Relaxed surfaces of Zr3Zn2O (P4132)

Miller indices refer to the conventional cell with roughly a = 7.3 Å. A slab's termination, or an adsorbate's site, needn't be the most stable one. Unless it was free, the lattice is the bulk crystal's, which may come from another functional.

A (111) slab (12 O, 24 Zn and 36 Zr atoms, net moment 4.8 μB), relaxed in r2SCAN with the first 24 atoms held:
72
Lattice="10.3129 0 0 5.1565 8.9312 0 0 0 26.9355" pbc="T T F"
Zr 11.602 4.718 11.71
Zr 8.598 5.456 11.71
Zr 10.739 7.688 11.71
Zn 9.574 2.55 12.292
Zn 13.631 7.016 12.292
Zn 7.735 8.296 12.292
Zn 0 0 12.741
Zr 7.309 0.751 13.12
Zr 2.152 2.226 13.12
Zr 6.008 5.954 13.12
O 10.313 5.954 13.12
Zn 5.156 2.977 13.499
Zn 4.417 0.427 13.948
Zn 7.735 3.612 13.948
Zn 3.318 4.893 13.948
Zr 10.739 4.22 14.53
Zr 8.598 6.453 14.53
Zr 11.602 7.19 14.53
Zr 1.727 0 15.225
O 7.735 0 15.225
Zr 9.45 1.495 15.225
O 1.289 2.233 15.225
O 6.446 6.698 15.225
Zr 4.293 7.436 15.225
Zr 10.532 1.744 7.623
Zr 6.558 7.869 7.623
Zr 13.849 8.249 7.623
Zn 3.209 1.092 8.212
Zn 7.763 2.233 8.212
Zn 4.497 5.607 8.212
Zn 5.156 2.977 8.561
Zr 5.957 0.135 8.824
Zr 2.295 3.704 8.824
Zr 7.217 5.092 8.824
O 0 0 9.021
Zn 10.313 5.954 9.376
Zn 9.599 3.444 9.749
Zn 12.843 6.591 9.749
Zn 8.496 7.827 9.749
Zr 8.577 0.459 10.366
Zr 1.266 1.274 10.366
Zr 5.627 7.198 10.366
O 6.436 0.734 10.984
Zr 4.295 1.466 10.989
O 2.574 2.991 10.984
Zr 6.896 2.987 10.989
Zr 4.278 4.479 10.989
O 6.459 5.206 10.984
Zr 6.447 1.736 15.927
Zr 3.437 2.48 15.927
Zr 5.586 4.715 15.927
Zn 8.511 4.068 16.438
Zn 12.848 5.337 16.438
Zn 9.58 8.458 16.438
Zn 10.313 5.954 16.89
O 5.156 2.977 17.322
Zr 11.222 2.794 17.415
Zr 7.121 6.747 17.415
Zr 12.596 8.321 17.415
Zn 0 0 17.623
Zn 2.696 0.583 18.101
Zn 8.46 2.043 18.101
Zn 4.313 6.305 18.101
Zr 5.483 1.225 18.687
Zr 3.476 3.57 18.687
Zr 6.511 4.136 18.687
O 11.674 3.946 19.253
Zr 9.56 4.439 19.341
O 7.893 5.78 19.253
Zr 12.001 6.06 19.341
Zr 9.377 7.363 19.341
O 11.372 8.137 19.253

A (111) slab (12 O, 24 Zn and 36 Zr atoms, net moment 6.8 μB), relaxed in r2SCAN with the first 24 atoms held:
72
Lattice="10.3129 0 0 5.1565 8.9312 0 0 0 27.1818" pbc="T T F"
Zn 10.313 5.954 11.71
O 5.156 2.977 12.09
Zr 11.164 2.977 12.09
Zr 7.309 6.705 12.09
Zr 12.465 8.18 12.09
Zn 0 0 12.469
Zn 2.578 0.635 12.918
Zn 8.474 1.915 12.918
Zn 4.417 6.381 12.918
Zr 5.582 1.243 13.499
Zr 3.442 3.476 13.499
Zr 6.446 4.213 13.499
O 11.602 3.721 14.195
Zr 9.45 4.459 14.195
O 7.735 5.954 14.195
Zr 12.04 5.954 14.195
Zr 9.45 7.45 14.195
O 11.602 8.187 14.195
Zr 10.739 1.734 14.89
Zr 6.446 7.695 14.89
Zr 13.755 8.433 14.89
Zn 3.318 1.062 15.472
Zn 7.735 2.342 15.472
Zn 4.417 5.527 15.472
Zn 0 0 7.752
Zr 7.422 0.868 7.956
Zr 2.198 2.07 7.956
Zr 5.85 5.993 7.956
O 10.313 5.954 8.247
Zn 5.156 2.977 8.329
Zn 4.455 0.489 8.842
Zn 7.662 3.613 8.842
Zn 3.353 4.829 8.842
Zr 10.876 4.235 9.245
Zr 8.543 6.327 9.245
Zr 11.521 7.301 9.245
Zr 1.761 0.013 9.998
Zr 9.421 1.518 9.998
O 11.572 2.221 9.966
O 6.45 6.73 9.966
Zr 4.287 7.4 9.998
O 12.916 8.911 9.966
Zr 6.426 1.699 10.679
Zr 3.415 2.517 10.679
Zr 5.629 4.715 10.679
Zn 8.509 4.058 11.29
Zn 12.857 5.34 11.29
Zn 9.573 8.465 11.29
Zn 5.156 2.977 15.871
Zr 12.456 3.724 16.295
Zr 7.31 5.214 16.295
Zr 11.173 8.925 16.295
O 0 0 16.404
Zn 10.313 5.954 16.711
Zn 9.564 3.469 16.982
Zn 12.84 6.548 16.982
Zn 8.535 7.846 16.982
Zr 8.546 0.43 17.848
Zr 1.256 1.315 17.848
Zr 5.668 7.186 17.848
Zr 4.182 1.592 18.298
Zr 6.843 2.826 18.298
Zr 4.444 4.514 18.298
O 6.337 0.756 18.481
O 2.643 3.065 18.481
O 6.49 5.11 18.481
Zr 11.582 4.612 19.039
Zr 8.516 5.526 19.039
Zr 10.841 7.725 19.039
Zn 9.441 2.727 19.376
Zn 13.544 6.813 19.376
Zn 7.954 8.323 19.376

A (110) slab (8 O, 16 Zn and 24 Zr atoms, net moment 1.5 μB), relaxed in r2SCAN:
48
Lattice="7.2923 0 0 0 10.3129 0 0 0 24.4614" pbc="T T F"
Zr 5.67 8.027 7.592
Zr 3.445 10.021 7.592
Zn 4.2 2.449 7.792
Zn 4.916 5.286 7.792
Zn 6.025 0.637 8.459
Zn 3.09 7.098 8.459
O 0.912 3.867 8.604
Zr 1.441 1.697 8.805
Zr 0.383 6.037 8.805
Zr 0.912 9.024 9.194
Zr 6.274 3.434 9.444
Zr 2.841 4.301 9.444
O 2.73 0.008 9.691
O 6.385 7.727 9.691
Zr 4.558 9.024 10.132
Zr 3.908 1.73 10.554
Zr 5.208 6.005 10.554
O 4.558 3.867 10.919
Zn 6.8 0.769 10.956
Zn 2.316 6.966 10.956
Zn 1.31 2.58 11.684
Zn 0.513 5.154 11.684
Zr 6.977 8.174 11.834
Zr 2.139 9.874 11.834
Zr 5.785 3.017 12.627
Zr 3.33 4.717 12.627
Zn 4.159 7.737 12.778
Zn 4.956 10.311 12.778
Zn 3.154 1.81 13.506
Zn 5.962 5.925 13.506
O 0.912 9.024 13.543
Zr 0.261 0.848 13.908
Zr 1.562 6.886 13.908
Zr 0.912 3.867 14.33
O 6.377 2.571 14.771
O 2.739 5.164 14.771
Zr 6.488 8.59 15.017
Zr 2.628 9.457 15.017
Zr 4.558 3.867 15.267
Zr 5.087 0.881 15.657
Zr 4.029 6.854 15.657
O 4.558 9.024 15.858
Zn 2.379 1.941 16.002
Zn 6.736 5.794 16.002
Zn 0.554 0.129 16.67
Zn 1.269 7.605 16.67
Zr 7.091 2.871 16.87
Zr 2.024 4.864 16.87

A (221) slab (20 O, 40 Zn and 60 Zr atoms, net moment 7.7 μB), relaxed in r2SCAN with the first 37 atoms held:
120
Lattice="10.3129 0 0 5.1565 15.4694 0 0 0 27.0243" pbc="T T F"
Zr 2.152 1.439 11.347
Zr 6.446 11.748 11.341
Zn 2.578 4.417 11.365
Zr 9.45 8.444 11.553
Zr 5.582 5.16 11.759
O 11.602 7.735 11.754
Zn 9.574 1.352 12.232
O 5.156 13.321 12.362
Zr 11.164 13.321 12.362
Zn 4.417 9.82 12.491
O 6.446 3.438 12.969
Zr 10.739 6.012 12.964
Zr 4.293 2.728 13.17
Zn 7.735 6.755 13.358
Zr 7.309 9.733 13.376
Zn 8.474 12.525 13.447
Zr 6.446 14.894 13.382
Zn 10.313 10.559 13.537
O 2.578 1.289 13.577
Zr 6.883 1.289 13.577
Zr 8.598 3.863 13.571
Zn 5.156 7.488 13.617
Zr 13.755 14.184 13.583
Zn 3.318 5.523 13.707
Zr 1.289 3.154 13.772
Zr 12.465 8.314 13.778
Zn 12.891 11.292 13.796
Zr 9.45 15.32 13.984
Zr 5.582 12.036 14.19
O 11.602 14.61 14.185
Zn 9.574 8.228 14.663
Zr 6.008 4.727 14.792
O 10.313 4.727 14.792
Zn 9.574 1.226 14.922
O 6.446 10.313 15.4
Zr 10.739 12.887 15.394
Zr 4.293 9.603 15.601
Zr 5.892 15.15 7.593
Zn 9.6 11.571 7.946
O 10.353 15.355 7.884
Zr 5.364 7.822 8.206
O 11.642 4.989 8.313
Zr 9.472 4.442 8.492
Zr 12.412 11.337 8.529
Zr 6.437 1.356 8.57
Zr 1.744 2.936 8.632
O 7.814 3.046 8.564
Zr 3.388 0.261 8.746
Zr 3.504 5.56 8.745
Zn 12.954 8.534 8.661
Zn 13.692 14.317 8.692
Zn 10.332 9.199 8.82
Zn 5.153 12.275 8.773
Zr 6.44 4.877 8.905
Zn 8.422 7.175 8.892
Zr 7.429 9.934 8.87
Zn 7.644 13 8.939
Zr 9.491 1.596 9.209
O 1.291 0.869 9.35
Zr 10.903 13.828 9.278
Zr 11.227 6.592 9.763
Zn 4.45 9.999 9.843
Zn 4.405 2.944 9.96
O 5.168 6.465 9.963
O 11.601 12.034 10.525
Zr 5.621 14.608 10.539
Zr 9.443 11.352 10.73
Zr 7.352 2.916 10.925
Zn 12.842 15.405 10.942
Zn 8.514 5.635 11.038
Zr 6.436 8.032 10.957
Zn 10.343 3.681 11.139
O 7.737 9.879 11.119
Zr 12.051 9.895 11.143
Zr 13.73 12.499 11.095
Zn 5.137 0.638 11.214
Zr 3.427 7.276 11.182
Zn 8.501 14.117 11.278
Zr 2.175 1.133 15.793
Zn 3.334 3.925 15.844
Zr 11.6 6.312 15.823
Zn 7.744 13.631 15.764
Zn 5.139 1.964 15.99
Zr 6.904 8.16 15.996
O 12.891 8.175 16.031
Zr 8.585 10.771 15.975
Zn 5.153 14.376 16.012
Zr 8.578 5.541 16.067
Zn 13.661 12.429 16.124
Zn 7.714 2.631 16.179
Zr 11.595 10.021 16.192
Zr 12.458 15.168 16.237
Zr 4.309 6.728 16.413
O 6.451 6.026 16.601
Zr 10.806 3.441 16.723
O 10.335 11.589 17.194
Zn 9.555 15.116 17.171
Zn 9.601 8.07 17.307
Zr 6.056 11.442 17.384
Zr 5.686 4.229 17.816
O 1.283 1.626 17.871
Zr 9.542 1.006 17.968
Zn 2.574 5.103 18.11
Zr 3.282 2.285 18.325
Zn 10.316 5.797 18.318
Zr 12.606 8.125 18.277
Zn 5.191 8.841 18.338
Zn 13.576 10.872 18.255
Zr 11.589 13.191 18.259
Zn 8.442 3.75 18.437
Zr 8.666 12.447 18.428
Zr 6.914 14.956 18.376
Zn 7.804 9.507 18.491
Zr 6.428 1.316 18.567
Zr 7.236 6.701 18.614
O 12.95 15.043 18.575
Zr 14.587 13.616 18.66
Zr 10.536 10.229 18.949
O 6.455 12.983 18.852
Zn 4.465 6.458 19.216

A (211) slab (16 O, 32 Zn and 48 Zr atoms, net moment 3.5 μB), relaxed in r2SCAN:
96
Lattice="10.3129 0 0 0 12.6307 0 0 0 26.8946" pbc="T T F"
Zr 8.49 10.783 7.706
Zr 7.296 3.124 7.824
Zn 9.405 1.161 8.039
Zr 1.21 11.85 7.994
O 6.414 10.971 8.156
Zr 5.609 8.776 8.358
Zn 10.277 3.917 8.494
Zn 8.453 8.147 8.749
Zr 4.434 11.619 8.653
O 2.709 0.467 8.862
Zr 0.802 7.083 8.998
Zn 2.636 9.412 9.006
Zr 6.843 0.508 9.076
Zn 2.571 4.369 9.093
O 5.27 6.884 9.169
Zr 4.224 1.925 9.33
Zn 8.5 5.585 9.449
Zr 5.666 4.835 9.629
O 6.384 2.641 9.726
Zn 0.02 9.794 9.673
Zr 1.276 1.874 10.038
Zn 9.546 12.254 10.119
Zr 3.423 6.859 10.306
Zr 7.233 10.357 10.293
Zr 8.581 2.638 10.446
Zr 2.148 11.745 10.749
Zr 6.398 7.551 10.953
Zn 4.425 9.799 10.969
Zr 0.491 4.74 11.108
O 1.299 6.882 11.147
Zn 5.157 12.346 11.374
Zn 3.376 3.878 11.508
Zr 9.459 7.525 11.483
O 0.042 2.629 11.886
Zr 5.987 2.679 11.923
Zn 7.736 0.153 11.996
Zn 7.739 5.112 11.983
Zr 1.752 8.957 11.951
O 7.749 8.957 12.022
Zn 3.315 1.36 12.326
Zr 9.444 10.358 12.489
Zn 5.16 5.531 12.579
Zr 0.419 0.531 12.699
O 1.286 11.047 12.749
Zr 2.219 6.134 13.084
Zn 4.427 8.128 13.056
Zr 6.458 10.36 13.259
Zr 8.597 2.62 13.436
Zr 3.44 11.063 13.459
Zr 1.301 3.324 13.636
Zn 9.584 5.556 13.839
Zr 7.376 7.549 13.811
O 6.442 2.636 14.146
Zr 5.575 0.522 14.196
Zn 0.003 8.152 14.315
Zr 4.288 3.325 14.406
Zn 8.472 12.323 14.568
Zn 2.58 0.9 14.898
O 2.593 4.726 14.872
Zr 6.908 4.727 14.943
Zn 2.582 8.571 14.912
Zr 0.83 11.004 14.972
O 5.198 11.054 15.009
Zr 4.303 6.158 15.411
Zn 8.532 9.805 15.387
Zn 0.001 1.338 15.521
O 6.455 6.801 15.747
Zr 5.647 8.943 15.787
Zn 9.581 3.884 15.925
Zr 1.241 6.132 15.941
Zr 7.304 1.939 16.145
Zr 3.425 11.045 16.449
Zr 2.077 3.327 16.601
Zr 8.579 6.824 16.589
Zn 4.39 1.43 16.776
Zr 6.432 11.809 16.857
Zn 5.177 3.889 17.221
O 1.227 11.042 17.168
Zr 0.51 8.848 17.265
Zn 3.343 8.099 17.445
Zr 9.38 11.758 17.564
O 0.114 6.8 17.726
Zr 1.687 0.545 17.819
Zn 7.728 9.314 17.801
Zn 7.793 4.271 17.888
Zr 5.959 6.6 17.896
O 7.866 0.585 18.033
Zn 3.297 5.537 18.145
Zr 9.591 2.064 18.242
Zn 5.121 9.766 18.4
Zr 0.452 4.908 18.536
O 1.257 2.712 18.739
Zr 6.367 1.833 18.901
Zn 4.249 12.522 18.855
Zr 2.139 10.559 19.07
Zr 3.333 2.901 19.188

A (100) slab (16 O, 32 Zn and 48 Zr atoms, net moment 10.7 μB), relaxed in r2SCAN:
96
Lattice="10.3129 0 0 0 10.3129 0 0 0 29.5847" pbc="T T F"
Zr 8.799 0.875 7.837
O 8.916 5.177 7.799
Zr 1.686 0.407 8.088
Zn 2.546 3.141 8.089
Zr 6.961 5.655 8.077
Zn 7.675 8.51 8.09
Zr 9.879 3.479 8.531
Zr 4.806 8.43 8.663
Zn 6.983 2.714 9.085
Zn 1.88 7.8 9.154
Zr 4.369 1.204 9.333
O 10.311 1.322 9.326
O 5.217 6.364 9.291
Zr 9.572 6.385 9.402
Zn 6.958 0.007 9.806
Zr 4.676 4.303 9.82
Zn 1.831 5.143 9.797
Zr 9.915 9.46 9.915
Zr 1.689 2.166 10.531
Zr 6.928 7.303 10.524
Zn 7.727 4.451 10.839
Zn 2.613 9.621 10.772
Zr 9.009 1.767 11.132
O 3.849 2.56 11.114
Zr 3.932 6.887 11.154
O 9.052 7.72 11.166
Zn 10.284 4.414 11.539
Zn 5.154 9.551 11.515
Zr 5.997 2.139 11.733
Zr 0.884 7.339 11.775
Zr 3.036 4.289 12.343
Zr 8.171 9.447 12.37
Zn 0.732 0.019 12.589
Zn 5.893 5.149 12.584
Zr 3.417 1.3 12.972
O 7.742 1.29 12.96
Zr 8.586 6.447 12.99
O 2.608 6.452 12.957
Zn 0.729 2.588 13.356
Zn 5.913 7.733 13.353
Zr 8.141 3.437 13.591
Zr 3.026 8.608 13.561
Zr 6.022 0.429 14.18
Zr 0.877 5.591 14.186
Zn 5.148 3.318 14.4
Zn 0.01 8.48 14.419
O 3.866 0.011 14.79
Zr 9.019 0.846 14.793
O 9.025 5.167 14.795
Zr 3.872 6.002 14.791
Zn 2.568 3.324 15.166
Zn 7.743 8.475 15.184
Zr 1.702 0.435 15.399
Zr 6.869 5.585 15.405
Zr 9.865 3.452 16.024
Zr 4.75 8.593 15.994
Zn 6.978 2.577 16.231
Zn 1.849 7.745 16.229
Zr 4.305 1.29 16.594
O 10.283 1.296 16.627
O 5.149 6.446 16.625
Zr 9.474 6.457 16.612
Zn 1.847 5.175 16.996
Zn 6.998 10.305 17
Zr 4.72 4.291 17.214
Zr 9.856 9.445 17.242
Zr 1.695 2.183 17.81
Zr 6.894 7.296 17.852
Zn 2.607 9.57 18.046
Zn 7.737 4.395 18.07
Zr 8.96 1.731 18.431
O 3.839 2.564 18.419
Zr 3.882 6.923 18.453
O 9.042 7.716 18.471
Zn 5.164 9.607 18.745
Zn 10.278 4.465 18.812
Zr 5.963 2.147 19.06
Zr 0.89 7.322 19.054
Zr 2.977 4.303 19.67
Zn 5.933 5.164 19.779
Zr 8.215 9.459 19.765
Zn 0.747 10.299 19.788
Zr 3.319 1.228 20.183
O 7.674 1.208 20.294
Zr 8.522 6.36 20.252
O 2.58 6.479 20.258
Zn 0.699 2.644 20.431
Zn 5.909 7.871 20.5
Zr 8.085 3.274 20.922
Zr 3.012 8.635 21.054
Zr 5.93 0.499 21.507
Zn 5.216 3.353 21.495
Zr 0.892 5.564 21.496
Zn 0.032 8.298 21.496
Zr 4.092 6.031 21.748
O 3.975 0.02 21.785

A (210) slab (16 O, 32 Zn and 48 Zr atoms, net moment 9.4 μB), relaxed in r2SCAN with the first 34 atoms held:
96
Lattice="7.2923 0 0 0 16.3061 0 0 0 27.5943" pbc="T T F"
Zr 2.133 0.954 11.679
Zn 4.169 14.909 11.924
Zn 5.992 12.931 12.044
O 4.558 5.299 12.218
O 6.381 9.376 12.218
Zr 0.912 10.737 12.21
Zn 1.3 3.843 12.512
Zr 5.16 7.476 12.495
Zn 4.946 1.049 12.74
Zr 1.514 13.722 12.757
Zr 4.558 10.461 13.041
O 2.735 11.822 13.033
O 0.912 15.898 13.033
Zn 2.346 8.267 13.207
Zn 0.523 6.289 13.327
Zr 5.779 3.938 13.572
Zn 3.123 2.56 14.022
Zr 0.309 1.5 14.118
Zr 3.337 5.576 14.118
Zr 6.381 15.076 14.118
Zr 6.983 9.099 14.395
Zr 3.956 13.176 14.395
Zr 2.735 15.906 14.395
Zn 6.77 12.116 14.49
Zr 2.133 10.737 14.941
Zn 4.169 8.387 15.185
Zn 5.992 6.409 15.305
O 6.381 2.854 15.479
Zr 0.912 4.215 15.472
O 4.558 15.083 15.479
Zr 5.16 0.954 15.756
Zn 1.3 13.626 15.773
Zr 1.514 7.199 16.018
Zn 4.946 10.833 16.001
Zr 6.631 11.812 7.63
Zn 3.021 15.595 7.668
Zr 3.388 2.527 7.831
Zr 2.671 12.637 7.757
Zr 0.385 14.542 7.771
Zr 6.716 6.041 8.073
Zr 4.005 9.98 8.07
Zn 6.83 8.925 8.159
Zr 2.168 7.276 8.398
Zn 4.101 5.12 8.771
Zr 0.839 0.974 8.917
Zn 5.995 3.203 8.869
O 4.634 11.89 8.851
O 6.372 15.792 8.995
Zn 1.388 10.369 9.257
Zr 5.148 13.944 9.28
Zr 1.463 3.918 9.495
Zn 4.883 7.587 9.533
Zr 4.624 0.67 9.623
O 2.703 1.988 9.8
O 0.869 6.103 9.752
Zn 2.322 14.738 10.029
Zn 0.544 12.808 10.089
Zr 5.81 10.526 10.317
Zr 0.318 8.031 10.837
Zn 3.122 9.068 10.771
Zr 3.318 12.058 10.803
Zr 6.382 5.284 10.871
Zr 3.951 3.368 11.129
Zr 2.694 6.12 11.142
Zr 6.961 15.67 11.162
Zn 6.758 2.328 11.268
Zr 4.515 3.906 16.315
O 2.693 5.27 16.321
O 0.942 9.401 16.297
Zn 2.333 1.743 16.414
Zn 0.539 16.081 16.609
Zr 5.765 13.739 16.852
Zn 3.134 12.36 17.183
Zr 6.345 8.603 17.296
Zr 3.25 15.314 17.297
Zr 0.328 11.314 17.403
Zr 4.011 6.625 17.578
Zr 6.979 2.477 17.656
Zn 6.771 5.61 17.695
Zr 2.816 9.3 17.749
Zn 4.195 1.808 18.26
Zr 2.069 4.245 18.345
Zn 6.071 16.125 18.539
O 4.586 8.496 18.803
O 6.214 12.625 18.778
Zr 0.762 13.969 18.821
Zn 1.329 7.079 18.864
Zn 4.891 4.424 19.034
Zr 5.207 10.719 19.106
Zr 1.66 0.719 19.245
O 1.063 2.698 19.272
Zn 2.415 11.509 19.455
Zr 4.314 13.819 19.483
O 2.581 15.08 19.488
Zn 0.597 9.472 19.661
Zr 6.006 7.393 19.85

A (310) slab (20 O, 40 Zn and 60 Zr atoms, net moment 10.4 μB), relaxed in r2SCAN:
120
Lattice="7.2923 0 0 0 23.0604 0 0 0 26.6998" pbc="T T F"
Zn 5.012 20.042 7.788
O 0.909 18.534 7.91
Zr 6.78 11.692 8.223
Zr 5.311 3.272 8.271
O 6.206 5.247 8.271
Zr 0.693 6.398 8.365
Zr 6.49 17.486 8.415
Zn 6.081 8.797 8.689
Zr 2.178 12.86 8.699
Zn 6.865 14.547 8.696
Zr 4 15.507 8.725
Zr 2.81 18.267 8.694
Zr 5.744 22.778 8.719
Zn 4.153 10.709 8.831
Zn 0.492 2.058 9.042
Zn 2.394 4.001 8.978
Zr 4.379 6.191 9.038
Zr 0.424 20.273 8.995
Zn 3.16 21.306 9.114
O 2.562 7.489 9.202
Zr 1.541 9.415 9.201
Zr 3.347 1.234 9.47
O 4.636 17.318 9.8
O 0.904 11.5 9.908
Zn 4.925 13.03 9.899
Zn 1.384 15.823 10.012
Zr 6.862 4.685 10.406
Zr 5.222 19.374 10.449
O 6.394 21.368 10.457
Zr 0.923 22.738 10.646
Zn 5.939 1.827 10.84
Zn 6.748 7.58 10.848
Zn 4.156 3.804 10.943
Zr 3.914 8.618 10.851
Zr 6.393 10.562 10.9
Zr 2.091 6.141 11.001
Zr 5.836 15.798 11.047
Zn 0.534 18.119 11.143
Zr 0.337 13.272 11.24
Zr 2.695 11.333 11.263
Zn 3.136 14.31 11.315
Zn 2.355 20.053 11.277
Zr 4.585 22.302 11.444
O 2.792 0.595 11.615
Zr 1.538 2.494 11.612
Zr 3.332 17.285 11.71
Zn 4.894 6.103 12.081
O 0.902 4.601 12.198
O 4.544 10.369 12.222
Zn 1.296 8.891 12.271
Zr 6.996 20.741 12.56
Zr 5.177 12.502 12.816
O 6.42 14.4 12.817
Zr 0.93 15.751 12.957
Zn 6.764 0.666 13.11
Zn 5.994 17.948 13.101
Zr 3.953 1.718 13.199
Zr 6.377 3.633 13.196
Zn 4.182 19.932 13.23
Zr 2.12 22.309 13.349
Zr 5.766 8.822 13.35
Zr 2.731 4.438 13.504
Zr 0.307 6.353 13.5
Zn 0.536 11.2 13.47
Zn 3.118 7.405 13.59
Zn 2.348 13.184 13.599
Zr 4.576 15.38 13.743
O 2.774 16.732 13.883
Zr 1.531 18.629 13.884
Zr 3.35 10.391 14.14
Zn 4.942 22.241 14.429
O 4.549 3.47 14.501
O 0.898 20.762 14.478
Zn 1.248 1.968 14.619
Zr 6.978 13.846 14.99
Zr 5.184 5.577 15.087
O 6.439 7.476 15.085
Zr 0.939 8.83 15.256
Zn 6.001 11.078 15.423
Zn 6.783 16.821 15.384
Zr 6.341 19.798 15.436
Zr 3.984 17.859 15.46
Zn 4.18 13.013 15.557
Zr 5.737 1.93 15.699
Zr 2.19 15.333 15.653
Zn 0.51 4.267 15.757
Zr 2.747 20.57 15.8
Zr 0.268 22.513 15.849
Zn 3.102 0.491 15.851
Zn 2.293 6.244 15.86
Zr 4.57 8.394 16.054
O 2.748 9.763 16.243
Zr 3.216 3.386 16.294
Zr 1.576 11.758 16.25
Zn 5.031 15.308 16.688
Zn 1.278 18.102 16.801
O 4.55 19.632 16.791
O 0.99 13.813 16.9
Zr 6.993 6.837 17.23
O 6.209 0.582 17.498
Zr 5.187 21.716 17.499
Zn 6.806 9.825 17.586
Zr 0.732 1.881 17.662
Zn 6.041 4.07 17.722
Zn 4.138 6.013 17.658
Zr 4.07 10.858 17.705
Zn 0.507 20.423 17.869
Zr 2.098 8.353 17.981
Zr 6.456 12.865 18.005
Zr 0.354 15.625 17.975
Zn 3.219 16.584 18.004
Zr 5.824 18.272 18.001
Zn 2.435 22.334 18.011
Zr 4.339 1.673 18.335
Zr 2.844 13.645 18.285
O 2.56 2.824 18.429
Zr 1.665 4.799 18.429
Zr 3.134 19.44 18.477
O 4.555 12.597 18.79
Zn 1.366 11.089 18.912
